Relaxed surfaces of SnSrTi2O6 (I4mm)

Miller indices refer to the conventional cell with roughly a = 5.5 Å, c = 8.2 Å. A slab's termination, or an adsorbate's site, needn't be the most stable one. Unless it was free, the lattice is the bulk crystal's, which may come from another functional.

A (001) slab (18 O, 3 Sn, 3 Sr and 6 Ti atoms), relaxed in r2SCAN with the first 12 atoms held:
30
Lattice="5.4404 0 0 0 5.4404 0 0 0 28.0087" pbc="T T F"
Sr 0 0 11.693
Sn 2.72 2.72 12.008
O 1.398 1.398 13.377
O 4.042 1.398 13.377
O 1.398 4.042 13.377
O 4.042 4.042 13.377
Ti 2.72 0 13.795
Ti 0 2.72 13.795
O 2.72 0 15.541
O 0 2.72 15.541
Sr 2.72 2.72 16.001
Sn 0 0 16.315
Sn 0 0 7.806
O 1.291 1.291 9.05
O 4.149 1.291 9.05
O 1.291 4.149 9.05
O 4.149 4.149 9.05
Ti 2.72 0 9.503
Ti 0 2.72 9.503
O 2.72 0 11.242
O 0 2.72 11.242
O 1.306 1.306 17.717
O 4.134 1.306 17.717
O 1.306 4.134 17.717
O 4.134 4.134 17.717
Ti 2.72 0 18.137
Ti 0 2.72 18.137
Sr 0 0 19.9
O 2.72 0 19.854
O 0 2.72 19.854

A (114) slab (36 O, 6 Sn, 6 Sr and 12 Ti atoms), relaxed in r2SCAN with the first 25 atoms held:
60
Lattice="7.6938 0 0 3.8469 8.8177 0 0 0 26.7107" pbc="T T F"
Sn 7.694 5.817 11.229
O 1.923 3.761 11.493
O 5.77 3.761 11.493
O 7.694 8.118 11.511
O 3.847 8.212 11.459
Ti 5.77 8.369 11.849
Ti 9.617 8.369 11.849
O 5.824 6.486 12.424
O 9.564 6.486 12.424
Sr 7.694 2.307 12.834
Sn 3.847 2.461 13.109
O 7.694 4.855 13.338
O 1.923 0.404 13.373
O 5.77 0.404 13.373
O 3.847 4.761 13.39
Ti 5.77 5.012 13.728
Ti 9.617 5.012 13.728
O 1.977 3.13 14.304
O 5.717 3.13 14.304
Sr 7.694 7.768 14.714
Sn 3.847 7.922 14.988
O 3.847 1.498 15.217
O 7.694 1.405 15.27
O 5.77 5.865 15.252
O 9.617 5.865 15.252
O 3.847 6.264 7.658
O 7.694 6.544 7.684
Ti 5.749 6.105 8.16
Ti 9.638 6.105 8.16
O 1.942 4.451 8.803
O 5.752 4.451 8.803
Sr 7.694 8.806 9.163
Sn 7.694 0.375 9.386
O 3.847 2.596 9.6
O 5.706 7.123 9.599
O 9.682 7.123 9.599
O 7.694 2.57 9.728
Ti 1.962 2.939 9.965
Ti 5.732 2.939 9.965
O 1.879 0.952 10.458
O 5.815 0.952 10.458
Sr 3.847 5.659 10.939
Ti 1.967 1.667 15.584
Ti 5.727 1.667 15.584
O 5.713 8.603 16.093
O 9.675 8.603 16.093
Sr 3.847 4.532 16.944
O 7.694 7.016 17.037
O 2.078 2.349 17.201
O 5.616 2.349 17.201
Sn 7.694 4.85 17.177
O 3.847 7.303 17.362
Ti 5.825 7.283 17.579
Ti 9.563 7.283 17.579
Sr 7.694 1.029 18.045
O 5.844 5.541 18.121
O 9.544 5.541 18.121
O 6.078 8.567 18.851
O 9.31 8.567 18.851
Sn 3.847 1.082 18.971
